Relaxed structures: Al0.5Ga0.5As0.5P0.5/MgS on GaAs(110)

Each layer is strained to the substrate's lattice, and an alloy is one quasirandom cell.

A superlattice of the two layers (Al16As16Ga16Mg32P16S32), relaxed in r2SCAN:
128
Lattice="7.9917 0 0 0 11.302 0 0 0 31.5088" pbc="T T T"
As 5.995 10 0.929
Ga 3.951 0.032 1.026
Al 0.043 0.054 0.978
P 2.007 4.4 0.981
P 5.985 4.404 0.954
Al 0.003 5.674 0.976
Al 3.993 5.708 1.024
P 1.996 10.013 0.951
As 0.014 1.614 2.863
As 3.983 1.618 2.895
Al 5.996 3.034 2.868
Al 1.997 3.075 2.93
As 0.012 7.214 2.883
P 3.982 7.212 2.879
Ga 2.045 8.629 2.866
Al 5.946 8.584 2.901
Ga 0 0.148 4.837
Ga 3.994 0.194 4.904
P 2.011 4.431 4.89
As 5.979 4.43 4.883
Al 0.049 5.805 4.9
Ga 3.945 5.85 4.853
As 2.013 10.033 4.878
As 5.976 10.03 4.873
As 0.012 1.601 6.808
P 3.982 1.602 6.819
Ga 2.048 3.019 6.815
P 0.014 7.208 6.813
P 3.982 7.208 6.811
Ga 5.99 8.54 6.815
Al 5.943 2.98 6.859
Ga 2.002 8.577 6.853
Al 0.054 0.098 8.739
Ga 3.943 0.144 8.698
P 2.01 4.431 8.744
P 5.98 4.432 8.744
Al 0.004 5.76 8.696
Al 3.99 5.798 8.735
P 2.013 10.026 8.741
As 5.98 10.034 8.755
As 0.017 1.601 10.672
As 3.981 1.603 10.676
Al 5.993 3.02 10.658
Al 2 3.066 10.7
As 0.015 7.206 10.678
P 3.981 7.202 10.667
Ga 2.051 8.621 10.659
Al 5.942 8.57 10.711
Ga 3.95 5.849 12.632
Ga 3.997 0.207 12.695
Ga 7.99 0.161 12.654
P 2.009 4.435 12.666
As 5.984 4.433 12.673
Al 0.045 5.812 12.694
As 2.013 10.048 12.665
As 5.978 10.041 12.679
Ga 2.041 2.896 14.488
Ga 2 8.475 14.541
Ga 5.992 8.463 14.542
As 0.001 1.551 14.643
P 3.994 1.569 14.616
Al 5.95 2.898 14.581
P 0.008 7.179 14.611
P 3.987 7.174 14.587
S 2.007 4.137 16.539
Mg 0.009 5.576 16.544
Mg 3.985 5.59 16.54
Mg 3.991 11.223 16.527
S 5.983 4.131 16.554
S 2.013 9.75 16.563
S 5.981 9.752 16.556
Mg 0.007 11.171 16.591
Mg 2 2.668 18.525
Mg 5.992 2.658 18.548
S 0.002 1.263 18.602
S 3.994 1.262 18.577
S 3.998 6.913 18.593
S 7.99 6.914 18.59
Mg 2.001 8.31 18.556
Mg 5.992 8.316 18.552
S 1.998 4.078 20.53
S 5.994 4.08 20.538
S 1.998 9.734 20.545
S 5.994 9.738 20.541
Mg 0.001 5.487 20.564
Mg 3.995 5.485 20.566
Mg 0.002 11.144 20.578
Mg 3.995 11.145 20.558
S 3.995 1.259 22.548
Mg 1.999 2.669 22.528
Mg 5.993 2.667 22.534
Mg 1.999 8.316 22.534
Mg 5.993 8.315 22.526
S 0.001 1.262 22.563
S 0 6.907 22.551
S 3.996 6.905 22.554
S 1.998 4.081 24.524
S 5.993 4.083 24.526
Mg 0.001 5.489 24.538
Mg 3.995 5.49 24.546
S 1.999 9.732 24.525
S 5.993 9.735 24.512
Mg 0.001 11.142 24.546
Mg 3.995 11.144 24.537
S 0 1.256 26.54
S 3.996 1.254 26.532
Mg 2 2.66 26.511
Mg 5.992 2.662 26.512
S 0 6.906 26.532
S 3.996 6.902 26.545
Mg 1.999 8.314 26.511
Mg 5.992 8.313 26.491
S 1.997 4.08 28.493
S 5.995 4.08 28.496
Mg 0.002 5.474 28.511
Mg 3.993 5.473 28.531
S 1.999 9.736 28.491
S 5.993 9.739 28.464
Mg 0.002 11.14 28.529
Mg 3.994 11.147 28.532
S 0.013 1.303 30.525
S 3.985 1.31 30.512
S 0.011 6.92 30.515
S 3.983 6.923 30.54
Mg 2 8.403 30.537
Mg 5.99 8.359 30.474
Mg 2.011 2.775 30.565
Mg 5.982 2.756 30.561
